Relaxed structures: amorphous SiO2/HfO2 with an oxide layer of 50% Ho and 50% Tc

Each slab has the added oxide between SiO2 below and HfO2 above. Learned potentials melted, quenched and relaxed it. DFT then relaxed only its middle, for up to 12 steps.

A slab (Hf24Ho4O116Si24Tc4), relaxed in r2SCAN:
172
Lattice="10.5 0 0 0 10.5 0 0 0 31" pbc="T T F"
O 3.696 0.195 5.371
O 1.957 2.213 5.409
O 0.95 10.071 5.458
O 6.264 9.827 5.571
O 7.103 7.134 5.745
Si 2.177 0.62 5.831
O 6.562 4.452 5.839
O 9.173 5.46 5.835
O 8.821 9.131 5.754
O 1.336 4.87 5.925
O 0.394 7.495 6.086
Si 5.102 0.3 6.228
O 3.919 3.954 6.184
Si 7.304 8.705 6.199
Si 10.387 9.056 6.242
O 5.554 1.892 6.347
Si 2.313 3.588 6.275
Si 7.601 5.665 6.282
Si 0.138 5.901 6.436
Si 5.445 3.518 6.642
O 2.238 0.575 7.44
O 4.855 10.169 7.712
O 2.057 3.175 7.823
O 6.982 8.707 7.813
O 10.259 9.547 7.785
O 7.612 5.646 7.904
O 0.058 5.784 8.05
O 5.776 3.847 8.232
Si 1.889 1.726 8.507
O 4.657 7.613 8.617
Si 5.565 8.991 8.578
O 0.335 1.472 8.903
Si 6.919 4.729 9.036
Si 10.296 10.442 9.113
O 8.078 3.646 9.448
O 3.023 1.675 9.62
Si 0.466 5.827 9.576
O 1.964 6.515 9.562
Si 3.445 7.208 9.895
O 0.223 4.246 10.014
O 5.991 9.51 10.023
O 8.962 10.462 9.998
O 0.949 9.775 10.072
O 6.92 5.762 10.316
O 9.705 6.658 10.316
Si 9.3 3.625 10.51
O 3.134 8.608 10.679
O 4.034 6.105 11.006
Si 3.54 1.696 11.149
Si 8.356 6.121 11.078
O 9.304 2.219 11.211
O 5.003 1.047 11.301
Si 1.986 9.623 11.302
Si 8.867 0.677 11.473
Si 5.913 10.204 11.5
O 3.539 3.264 11.599
O 8.882 4.703 11.709
O 2.547 0.572 11.824
O 7.374 0.336 11.94
Si 3.283 4.833 12.094
O 7.807 7.119 12.228
O 1.697 5.046 12.254
O 5.461 9.034 12.487
O 10 0.347 12.568
O 1.293 8.984 12.628
Ho 5.389 6.958 12.973
O 5.919 2.463 13.44
O 4.182 5.194 13.38
Si 0.113 9.69 13.532
O 6.801 5.106 13.605
O 9.346 8.694 13.586
O 8.607 2.985 13.738
Si 8.558 7.343 13.691
Ho 0.217 4.553 13.801
Tc 7.03 3.489 14.141
O 9.47 6.149 14.13
O 7.225 7.623 14.649
O 4.028 7.577 14.798
O 0.503 10.088 15.019
O 2.864 2.654 15.225
O 2.123 5.498 15.174
O 4.003 0.205 15.539
O 10.251 3.796 15.686
O 8.124 9.954 15.678
O 6.819 3.462 15.873
Tc 3.294 6.483 15.919
Tc 7.405 8.548 16.338
Tc 3.309 1.494 16.366
O 4.596 5.63 16.72
O 5.859 8.962 16.801
Ho 10.282 10.401 17.025
O 7.691 6.899 17.147
O 2.43 7.401 17.06
O 1.868 0.949 17.242
Si 9.937 3.293 17.154
O 9.271 1.767 17.293
O 4.512 2.172 17.465
Ho 6.765 4.925 17.502
O 8.666 8.959 17.755
O 8.731 4.027 18.041
O 0.777 3.411 18.062
O 0.359 9.367 19.035
O 6.475 3.627 19.226
O 6.679 1.104 19.371
Hf 8.319 2.329 19.423
O 3.266 3.622 19.415
O 6.601 6.257 19.358
O 10.17 6.66 19.433
Hf 8.291 7.655 19.42
O 6.529 8.778 19.446
O 3.266 8.885 19.416
O 3.217 1.11 19.519
O 3.193 6.405 19.516
O 10.187 1.447 19.595
Hf 1.582 2.408 19.57
Hf 4.876 2.358 19.71
Hf 1.516 7.794 19.716
Hf 4.87 7.702 19.891
O 8.55 3.889 20.767
O 8.613 9.129 20.763
O 1.209 3.934 20.863
Hf 6.667 4.937 20.939
Hf 3.147 4.985 20.904
Hf 10.135 5.253 20.938
Hf 6.73 10.253 20.904
Hf 10.293 10.358 20.858
Hf 3.193 10.244 20.977
O 4.949 3.831 21.212
O 8.366 1.134 21.334
O 8.351 6.412 21.333
O 1.446 9.064 21.273
O 4.931 9.094 21.33
O 1.48 1.137 21.384
O 4.989 1.114 21.366
O 4.973 6.348 21.402
O 1.41 6.413 21.377
O 3.184 5.243 23.041
O 6.686 5.242 23.038
O 10.181 5.241 23.04
O 3.176 10.492 23.041
O 6.681 10.492 23.041
O 10.18 10.492 23.042
O 3.185 2.52 23.241
O 6.687 2.521 23.238
O 10.184 2.52 23.239
O 3.184 7.771 23.235
O 6.683 7.77 23.233
O 10.184 7.77 23.235
Hf 1.433 1.408 23.527
Hf 4.936 1.41 23.525
Hf 8.434 1.407 23.527
Hf 1.434 6.659 23.522
Hf 4.933 6.659 23.521
Hf 8.433 6.658 23.52
Hf 3.185 3.994 24.627
Hf 6.687 3.997 24.625
Hf 10.184 3.994 24.627
Hf 3.182 9.245 24.625
Hf 6.682 9.243 24.624
Hf 10.182 9.244 24.625
O 1.431 0.04 24.999
O 4.931 0.041 24.997
O 8.432 0.041 25.002
O 1.435 5.289 24.996
O 4.936 5.29 24.994
O 8.434 5.293 24.998
O 1.433 8.099 25.047
O 4.934 8.098 25.048
O 8.431 8.1 25.044
O 1.433 2.848 25.055
O 4.937 2.85 25.052
O 8.435 2.851 25.052

A slab (Hf24Ho4O116Si24Tc4), relaxed in r2SCAN:
172
Lattice="10.5 0 0 0 10.5 0 0 0 31" pbc="T T F"
O 8.274 3.358 5.296
O 6.327 1.685 5.377
O 5.627 4.313 5.612
O 10.084 5.055 5.705
O 4.597 10.316 5.737
O 1.891 0.118 5.836
Si 6.782 3.162 5.868
O 0.167 2.249 6.011
O 9.786 10.264 6.137
Si 9.652 3.538 6.152
O 1.067 7.062 6.158
O 9.02 7.674 6.178
O 7.184 9.766 6.24
Si 5.993 0.391 6.305
O 3.271 8.268 6.377
Si 0.534 0.724 6.54
O 3.303 5.57 6.453
Si 10.114 6.482 6.516
Si 3.222 9.884 6.458
Si 8.67 9.215 6.668
Si 4.653 4.762 6.877
Si 2.508 6.942 6.87
O 6.888 3.154 7.496
O 4.352 3.371 7.714
O 9.363 3.619 7.735
O 5.704 0.952 7.829
O 5.41 5.811 7.843
O 3.261 10.345 8.01
O 9.987 6.098 8.108
O 0.81 0.624 8.169
Si 5.638 2.513 8.302
O 8.748 9.251 8.29
O 2.224 7.022 8.462
Si 9.175 4.836 8.774
O 6.569 7.898 8.787
O 7.698 5.417 9.038
Si 6.348 6.304 9.043
Si 2.168 0.381 9.059
Si 7.646 8.988 9.443
O 6.991 10.422 9.788
O 2.71 1.616 9.919
O 5.877 2.417 9.891
Si 2.098 7.815 9.87
O 1.76 9.428 9.851
O 9.92 4.626 10.193
O 5.606 6.165 10.515
O 3.505 7.718 10.602
Si 6.704 1.24 10.672
O 1.939 4.085 10.741
O 1.098 6.762 10.662
O 0.349 1.956 10.793
O 8.441 8.528 10.788
Si 1.871 2.472 11.022
Si 0.723 5.206 10.963
O 8.133 1.922 11.081
Si 4.736 7.191 11.477
Si 9.58 1.615 11.726
O 5.676 8.494 11.688
O 5.84 0.719 11.927
O 9.678 0.057 12.106
Si 8.842 9.157 12.251
O 2.454 2.035 12.471
O 0.506 5.176 12.559
Si 5.935 9.768 12.678
O 9.768 2.713 12.949
O 4.123 6.646 12.908
O 9.621 8.067 13.115
O 7.502 9.559 13.099
O 8.506 4.936 13.872
Ho 2.361 5.612 13.915
O 4.941 9.69 13.896
Si 2.163 2.075 14.078
Tc 10.015 4.137 14.121
O 1.67 3.617 14.313
O 5.635 2.829 14.353
O 1.115 0.988 14.659
Ho 8.938 7.029 14.752
O 0.224 5.667 14.919
O 3.38 1.75 15.13
Ho 4.574 8.025 15.082
O 6.882 6.983 15.4
O 9.778 3.187 15.467
O 3.356 6.192 15.706
Tc 5.408 2.452 15.971
O 9.255 8.732 16.245
O 3.121 9.316 16.235
Hf 2.182 0.466 16.329
O 5.501 0.803 16.372
O 6.888 3.064 16.74
O 4.283 3.436 16.954
Si 6.574 7.085 17.001
O 5.554 8.331 16.996
O 1.465 4.906 17.281
O 9.151 4.933 17.288
O 5.807 5.679 17.449
Hf 3.622 5.474 17.621
O 0.547 10.143 17.609
Tc 9.941 8.841 17.833
O 3.158 1.096 17.917
O 0.271 2.57 17.863
O 7.858 7.319 17.974
Tc 0.063 4.223 18.09
O 0.355 7.478 18.096
Ho 4.314 9.559 18.324
Hf 7.189 4.233 18.48
O 3.618 7.139 18.61
O 3.206 4.277 19.29
O 9.031 9.204 19.343
Hf 3.947 2.268 19.37
O 8.846 3.715 19.421
O 5.785 3.363 19.553
O 0.549 4.758 19.693
O 5.043 0.638 19.819
O 5.841 8.641 19.815
O 2.618 9.346 19.766
O 6.893 5.65 19.888
Hf 7.605 7.502 20.061
Hf 3.466 7.548 20.616
O 0.234 0.828 20.75
O 2.656 1.841 20.731
O 9.161 6.543 20.835
O 2.055 6.329 21.086
O 7.587 0.715 21.223
Hf 2.261 4.418 21.212
Hf 9.328 4.654 21.251
O 4.879 6.39 21.311
Hf 5.965 10.081 21.283
Hf 1.974 10.463 21.294
Hf 5.766 4.658 21.359
Hf 9.306 10.235 21.394
O 4.088 3.669 21.829
O 7.598 8.707 21.759
O 0.515 3.709 21.895
O 7.581 3.879 21.881
O 0.542 9.072 21.879
O 4.033 9.135 21.874
O 2.321 4.901 23.487
O 5.823 4.905 23.488
O 9.314 4.906 23.489
O 2.321 10.15 23.482
O 5.822 10.154 23.484
O 9.313 10.155 23.483
O 2.325 2.375 23.678
O 5.826 2.377 23.683
O 9.324 2.378 23.681
O 2.324 7.624 23.68
O 5.824 7.627 23.684
O 9.323 7.627 23.681
Hf 0.575 3.49 23.97
Hf 4.075 3.49 23.969
Hf 7.574 3.495 23.972
Hf 0.574 8.739 23.965
Hf 4.076 8.739 23.966
Hf 7.573 8.744 23.969
Hf 2.324 0.903 25.065
Hf 5.825 0.904 25.069
Hf 9.323 0.905 25.068
Hf 2.324 6.154 25.07
Hf 5.825 6.155 25.073
Hf 9.322 6.156 25.073
O 0.573 4.86 25.441
O 4.074 4.859 25.443
O 0.572 10.109 25.435
O 4.073 10.109 25.438
O 7.572 10.111 25.445
O 4.074 2.05 25.495
O 0.576 2.05 25.494
O 7.575 2.052 25.496
O 7.572 4.862 25.451
O 0.575 7.302 25.495
O 4.073 7.302 25.497
O 7.575 7.303 25.498

A slab (Hf24Ho4O116Si24Tc4), relaxed in r2SCAN:
172
Lattice="10.5 0 0 0 10.5 0 0 0 31" pbc="T T F"
O 10.432 10.447 5.165
O 2.629 0.649 5.266
O 0.204 5.222 5.263
O 7.85 9.579 5.289
O 0.784 2.546 5.444
O 2.8 4.302 5.383
O 5.471 4.987 5.495
O 8.093 5.905 5.454
O 6.049 7.687 5.648
O 9.876 7.841 5.617
Si 1.084 0.961 5.747
O 5.212 10.276 5.662
Si 1.238 4.073 5.844
Si 9.383 9.387 5.858
O 4.524 2.376 5.979
Si 6.55 6.152 5.961
Si 9.622 6.257 5.964
Si 6.425 9.243 6.046
Si 4.026 0.804 6.135
Si 4.257 4.004 6.078
O 1.032 0.646 7.335
O 1.184 4.244 7.456
O 9.28 9.691 7.464
O 4.113 4.438 7.636
O 6.723 6.075 7.556
O 9.85 6.064 7.582
O 6.734 9.429 7.648
O 3.598 0.367 7.668
Si 8.024 10.09 8.412
Si 2.177 0.593 8.457
O 7.815 1.216 8.502
Si 0.467 5.274 8.476
O 5.628 2.714 8.782
Si 6.333 6.474 9.042
Si 4.708 4.018 9.079
O 1.533 6.316 9.14
O 2.287 1.986 9.227
O 5.304 7.715 9.281
Si 6.967 2.171 9.511
O 1.873 9.99 9.61
O 10.418 4.393 9.715
O 5.61 5.186 9.685
O 7.687 6.676 9.924
O 7.742 9.443 9.879
O 7.809 3.374 10.24
O 3.702 3.73 10.304
O 6.503 1.221 10.729
Si 2.792 2.45 10.686
Si 1.833 6.733 10.694
O 9.969 9.999 10.656
Si 4.741 7.898 10.81
O 3.393 7.024 10.947
Si 1.028 9.65 10.979
O 1.009 8.036 11.1
Si 0.486 4.188 11.233
O 4.527 9.441 11.233
Si 8.589 9.466 11.232
O 3.592 1.353 11.537
O 1.479 2.951 11.454
Si 7.415 6.791 11.524
O 1.273 5.54 11.648
O 5.888 7.23 11.747
Si 8.126 3.829 11.788
O 8.456 8.011 12.033
O 9.698 3.845 12.128
O 7.641 5.334 12.183
Si 4.249 0.101 12.341
Si 6.925 1.203 12.276
O 8.072 0 12.429
O 1.324 10.345 12.356
O 7.473 2.656 12.727
O 5.612 0.748 13.056
O 3.563 10.021 13.66
O 2.064 2.174 14.038
O 6.292 8.643 13.989
O 4.218 3.873 14.052
O 0.929 8.064 14.505
Ho 8.195 8.979 14.48
Ho 1.53 10.385 14.533
Tc 3.281 2.884 15.012
O 0.709 5.416 15.205
Ho 4.912 9.432 15.329
O 9.009 7.105 15.442
O 9.865 10.275 15.449
O 4.252 1.604 15.603
Tc 0.243 6.968 15.634
O 2.826 9.485 16.128
O 2.644 3.867 16.318
O 7.046 9.607 16.283
O 5.214 7.331 16.392
O 1.459 1.235 16.512
O 6.574 4.859 16.591
O 7.72 1.466 16.737
O 10.086 2.741 16.86
Hf 9.984 0.759 17.143
O 0.723 7.361 17.249
O 4.995 10.448 17.444
Tc 5.932 6.207 17.471
Hf 2.766 0.179 17.683
Tc 6.78 0.238 17.71
Ho 8.313 3.691 17.714
Hf 1.208 3.461 17.873
O 10.175 4.949 17.952
O 7.215 6.959 18.28
O 8.501 10.145 18.346
O 0.848 10.252 18.433
O 3.008 2.137 18.463
O 4.673 5.712 18.541
O 6.387 1.623 18.771
O 2.092 5.253 18.874
O 8.847 2.21 19.11
Hf 0.38 6.339 19.3
O 3.095 9.505 19.4
O 6.401 9.457 19.371
O 7.017 4.363 19.476
O 0.81 2.598 19.673
O 10.01 8.197 19.675
Hf 8.362 9.317 20.236
Hf 1.151 9.393 20.251
Hf 3.01 2.277 20.428
Hf 3.489 5.669 20.353
O 4.617 3.76 20.548
O 9.644 5.425 20.474
Hf 6.261 2.567 20.617
Hf 4.78 9.36 20.555
O 4.707 1.059 20.669
O 1.801 7.296 20.701
O 4.489 7.4 20.652
O 9.936 0.046 20.772
Hf 9.669 2.062 20.815
Hf 7.819 5.364 21.001
O 2.018 0.587 21.136
O 7.563 0.738 21.102
O 2.272 4.097 21.105
O 7.788 7.554 21.226
O 8.042 3.378 21.585
O 5.786 9.395 22.427
O 0.543 2.258 22.644
O 6.011 5.864 22.62
O 0.709 9.178 22.692
O 5.977 2.332 22.822
O 0.766 5.813 22.803
O 3.243 5.835 22.824
O 3.165 9.297 22.765
O 3.182 2.179 22.91
Hf 2.054 0.494 23.134
Hf 7.169 0.492 23.057
Hf 2.342 4.043 23.051
O 8.437 5.536 23.114
Hf 2.135 7.498 23.07
Hf 7.378 7.362 23.241
O 8.413 9.388 23.285
O 8.488 1.904 23.709
Hf 7.289 3.841 24.2
Hf 4.652 9.27 24.179
Hf 10.016 5.722 24.298
Hf 4.772 5.971 24.333
Hf 10.074 9.063 24.335
Hf 4.704 2.084 24.431
Hf 10.249 2.384 24.43
O 3.928 4.048 24.502
O 5.947 0.307 24.627
O 1.013 4.047 24.577
O 0.822 7.474 24.639
O 6.001 7.8 24.615
O 3.398 0.431 24.74
O 3.509 7.588 24.668
O 0.42 0.459 24.783
O 8.882 7.414 24.758
O 9.1 3.994 25.139
O 6.46 5.327 25.119
O 6.23 2.774 25.439

A slab (Hf24Ho4O116Si24Tc4), relaxed in r2SCAN:
172
Lattice="10.5 0 0 0 10.5 0 0 0 31" pbc="T T F"
O 8.019 7.15 5.255
O 6.321 9.27 5.361
O 5.318 6.712 5.507
O 4.869 4.063 5.648
O 8.17 0.663 5.711
Si 6.573 7.713 5.833
O 5.598 1.404 5.883
O 0.346 6.641 5.903
Si 6.651 0.181 6.148
O 3.066 2.214 6.061
Si 4.449 5.534 6.248
O 2.818 5.676 6.154
O 0.367 1.914 6.299
Si 9.285 6.987 6.294
Si 4.62 2.615 6.38
O 8.524 3.012 6.48
Si 9.27 1.555 6.576
O 1.88 10.378 6.626
Si 1.857 1.486 6.858
Si 1.638 6.504 6.904
O 9.398 8.479 6.946
O 8.886 5.684 7.176
O 2.342 7.92 7.224
O 6.735 7.722 7.453
Si 8.494 4.187 7.593
O 6.513 10.289 7.746
O 4.791 5.529 7.843
O 9.37 0.597 7.899
Si 1.972 9.331 7.859
O 4.869 2.918 7.982
Si 9.541 9.507 8.202
O 7.057 4.287 8.293
O 2.27 1.735 8.446
O 1.124 5.967 8.371
O 9.59 3.572 8.621
Si 5.484 4.293 8.638
Si 6.81 8.898 8.563
O 0.569 9.319 8.696
O 3.149 9.835 8.851
O 8.32 9.051 9.193
Si 2.952 0.775 9.559
O 5.685 8.536 9.617
Si 0.947 6.017 9.974
O 4.394 1.094 10.203
O 5.315 4.602 10.205
Si 9.569 3.777 10.268
O 10.017 5.357 10.407
O 1.109 7.511 10.613
O 2.148 5.135 10.659
O 1.89 0.665 10.769
O 8.141 3.276 10.832
Si 5.216 8.317 11.133
O 3.612 8.114 11.235
O 0.129 2.997 11.254
O 5.896 6.915 11.615
Si 4.989 0.744 11.687
Si 5.549 5.32 11.654
Si 2.115 7.934 11.83
O 5.616 9.733 11.843
O 6.055 1.909 11.91
Si 7.245 2.989 12.19
Si 2.598 5.2 12.218
Si 2.14 0.367 12.336
O 6.64 4.482 12.475
O 4.166 5.13 12.455
O 1.736 9.307 12.608
O 3.687 0.723 12.683
Si 0.658 2.907 12.774
O 2.08 6.63 12.822
O 2.019 3.873 12.964
O 1.174 1.392 13.138
O 8.034 2.442 13.437
O 10.413 3.382 14.101
O 8.408 8.12 15.164
Ho 8.831 2.456 15.341
Ho 1.955 3.406 15.415
O 6.088 5.834 15.499
O 2.138 5.672 15.688
O 8.363 0.363 15.757
O 3.488 2.171 15.844
O 4.166 7.54 16.117
O 0.344 2.264 16.396
Tc 8.204 9.235 16.406
O 7.646 3.865 16.609
Tc 2.69 6.997 16.676
O 1.602 8.344 16.686
Tc 6.312 4.963 16.91
O 6.7 8.996 17.099
O 4.868 4.093 17.277
O 9.457 8.976 17.594
O 2.058 3.558 17.738
Hf 4.012 2.068 17.764
O 5.71 1.3 17.996
Tc 0.523 2.766 18.207
O 6.581 6.049 18.206
O 9.904 4.005 18.26
O 2.84 6.458 18.293
O 2.429 0.87 18.424
Ho 0.892 9.711 18.437
O 10.093 1.168 18.484
O 4.114 2.571 19.879
O 0.907 7.988 19.933
O 0.95 2.638 20.009
Ho 6.212 1.198 20.139
O 8.06 2.498 20.173
O 4.492 7.71 20.23
O 7.954 7.687 20.241
O 8.074 10.399 20.238
O 4.446 5.243 20.298
O 0.931 5.389 20.338
O 4.306 10.459 20.34
O 0.898 0.071 20.425
O 8.004 5.23 20.36
Hf 2.729 1.18 20.587
Hf 9.542 1.23 20.633
Hf 2.775 6.513 20.553
Hf 6.219 6.505 20.604
Hf 9.645 6.519 20.655
Hf 4.411 3.82 21.718
O 6.089 2.741 21.774
Hf 7.891 3.794 21.754
Hf 0.941 3.955 21.828
Hf 0.944 9.085 21.844
Hf 4.492 9.096 21.793
Hf 7.902 9.102 21.783
O 2.62 2.708 21.966
O 9.775 2.732 22.008
O 2.638 7.93 21.964
O 9.747 7.931 22.048
O 6.205 7.893 22.061
O 6.183 5.221 22.229
O 2.69 5.25 22.224
O 6.21 10.397 22.197
O 9.714 5.254 22.267
O 2.656 10.448 22.277
O 9.652 10.465 22.276
O 0.934 4.062 23.921
O 4.429 4.064 23.924
O 7.939 4.066 23.923
O 0.929 9.313 23.916
O 4.439 9.314 23.917
O 7.934 9.316 23.916
O 0.938 1.341 24.104
O 4.432 1.342 24.109
O 7.935 1.341 24.109
O 0.935 6.588 24.114
O 4.434 6.59 24.111
O 7.932 6.59 24.112
Hf 2.684 0.224 24.395
Hf 6.184 0.224 24.397
Hf 9.686 0.222 24.396
Hf 2.684 5.471 24.406
Hf 6.183 5.474 24.403
Hf 9.683 5.471 24.406
Hf 0.936 2.806 25.502
Hf 4.433 2.807 25.504
Hf 7.937 2.807 25.502
Hf 0.934 8.057 25.5
Hf 4.435 8.058 25.5
Hf 7.934 8.061 25.501
O 2.684 1.654 25.929
O 6.184 1.66 25.925
O 9.688 1.657 25.923
O 2.68 4.097 25.88
O 6.184 4.1 25.874
O 9.688 4.099 25.88
O 2.686 6.907 25.932
O 6.183 6.91 25.929
O 9.682 6.91 25.929
O 2.682 9.348 25.863
O 6.186 9.353 25.872
O 9.683 9.351 25.871

A slab (Hf24Ho4O116Si24Tc4), relaxed in r2SCAN:
172
Lattice="10.5 0 0 0 10.5 0 0 0 31" pbc="T T F"
O 5.676 0.878 5.204
O 5.989 3.707 5.336
O 4.788 8.552 5.42
O 7.83 5.786 5.612
O 5.156 6.067 5.966
Si 5.198 10.013 6.023
Si 5.959 2.256 6.086
Si 6.423 5.077 6.112
O -0.001 6.681 6.059
O 2.629 6.923 6.098
Si 4.192 7.309 6.326
O 2.158 2.069 6.48
O 1.403 4.589 6.476
Si 8.938 6.659 6.466
O 8.448 8.192 6.459
O 8.978 0.225 6.694
O 7.445 2.252 6.709
O 3.774 10.405 6.692
Si 1.363 6.176 6.799
O 10.113 2.678 7.002
O 6.44 9.789 7.044
O 4.737 2.256 7.186
Si 1.163 3.161 7.162
Si 3.377 1.341 7.276
Si 8.837 1.728 7.307
Si 8.029 9.513 7.252
O 6.666 4.734 7.706
O 4.245 7.67 7.923
O 8.926 6.031 7.977
O 1.363 6.406 8.427
O 6.693 7.176 8.547
O 1.645 3.34 8.718
Si 7.486 5.762 8.66
O 2.813 1.052 8.773
O 8.643 1.626 8.914
O 8.263 9.516 8.862
Si 5.213 7.354 9.164
Si 2.347 2.275 9.728
Si 8.293 0.33 9.814
O 4.842 5.988 9.976
Si 1.225 6.312 10.04
O 7.59 5.395 10.213
O 5.276 8.511 10.292
O 3.722 2.691 10.475
O 6.889 0.527 10.61
O 0.045 5.31 10.589
O 0.935 7.81 10.677
O 2.494 5.661 10.824
O 9.489 0.203 10.881
O 1.236 1.98 10.857
O 8.931 7.528 11.259
Si 4.004 5.765 11.371
Si 7.934 6.277 11.534
Si 10.377 7.866 11.932
Si 5.465 8.122 11.869
Si 4.144 2.788 12.043
Si 6.472 0.5 12.182
O 4.472 4.403 12.168
Si 10.311 5.146 12.214
O 6.657 7.037 12.165
O 4.185 7.16 12.247
O 5.409 1.766 12.416
Si 1.184 2.355 12.436
Si 9.537 0.193 12.491
O 8.692 5.182 12.481
O 5.728 9.573 12.571
O 0.533 3.816 12.748
O 10.186 9.217 12.818
O 2.774 2.376 12.888
O 0.303 6.577 12.87
O 7.961 0.486 12.964
O 0.135 1.265 13.065
O 2.735 5.461 14.233
O 8.722 2.134 15.367
O 9.02 7.886 15.51
O 2.743 2.576 15.834
Tc 2.721 6.084 15.789
O 2.639 7.831 15.77
O 6.372 8.582 15.811
O 6.202 0.931 15.875
O 6.401 3.532 15.906
Tc 7.365 2.124 16.348
Tc 7.668 7.732 16.492
O 1.379 5.494 16.605
O 4.175 5.621 16.658
O 7.273 6.078 16.764
O 1.379 0.636 17.34
Tc 2.672 2.056 17.409
O 3.862 0.594 17.473
Ho 2.604 9.23 17.544
O 7.931 0.726 17.606
Ho 5.823 4.621 17.765
O 7.554 3.139 17.997
O 7.983 8.529 18.038
Ho 5.866 10.3 17.998
O 1.399 3.033 18.128
O 4.116 3.054 18.128
Ho 9.894 10.402 18.108
O 4.562 8.514 18.17
O 0.663 8.58 18.198
O 5.951 1.406 19.719
O 9.756 1.478 19.697
O 6.186 6.719 19.782
O 2.623 1.543 19.869
O 6.049 4.017 19.896
O 9.558 6.837 19.939
O 2.617 6.868 19.872
O 2.634 9.356 19.878
Hf 7.926 2.762 20.047
O 9.617 3.979 19.974
O 6.229 9.313 19.988
O 9.502 9.388 20.013
O 2.63 4.045 20.124
Hf 0.841 7.978 20.149
Hf 4.382 7.984 20.134
Hf 4.312 2.729 20.291
Hf 0.902 2.816 20.259
Hf 7.868 7.945 20.331
Hf 2.614 0.141 21.436
Hf 9.608 5.394 21.448
Hf 6.103 0.172 21.473
Hf 9.633 0.205 21.507
O 7.871 1.294 21.485
Hf 6.115 5.379 21.459
Hf 2.618 5.488 21.475
O 4.411 6.516 21.638
O 0.87 1.315 21.685
O 4.357 1.28 21.738
O 0.848 6.51 21.665
O 7.82 3.969 21.811
O 7.833 6.524 21.769
O 4.377 9.248 21.841
O 0.864 9.262 21.848
O 0.816 4.014 21.929
O 4.442 3.99 21.931
O 7.862 9.256 21.953
O 2.615 5.144 23.575
O 6.113 5.147 23.575
O 9.607 5.148 23.576
O 2.614 10.394 23.576
O 6.114 10.398 23.577
O 9.607 10.399 23.577
O 2.619 2.618 23.767
O 6.119 2.621 23.773
O 9.618 2.622 23.773
O 2.62 7.869 23.769
O 6.12 7.871 23.773
O 9.618 7.873 23.773
Hf 0.869 3.735 24.059
Hf 4.369 3.736 24.06
Hf 7.867 3.738 24.062
Hf 0.869 8.985 24.06
Hf 4.37 8.985 24.061
Hf 7.868 8.988 24.064
Hf 2.619 1.149 25.16
Hf 6.119 1.15 25.163
Hf 9.618 1.152 25.162
Hf 2.619 6.398 25.158
Hf 6.119 6.398 25.162
Hf 9.618 6.401 25.161
O 0.866 5.106 25.528
O 4.369 5.104 25.531
O 7.864 5.108 25.534
O 0.866 10.356 25.53
O 4.369 10.355 25.532
O 7.864 10.359 25.537
O 0.871 2.297 25.586
O 4.367 2.297 25.587
O 7.87 2.3 25.588
O 0.871 7.546 25.585
O 4.368 7.546 25.587
O 7.87 7.549 25.589
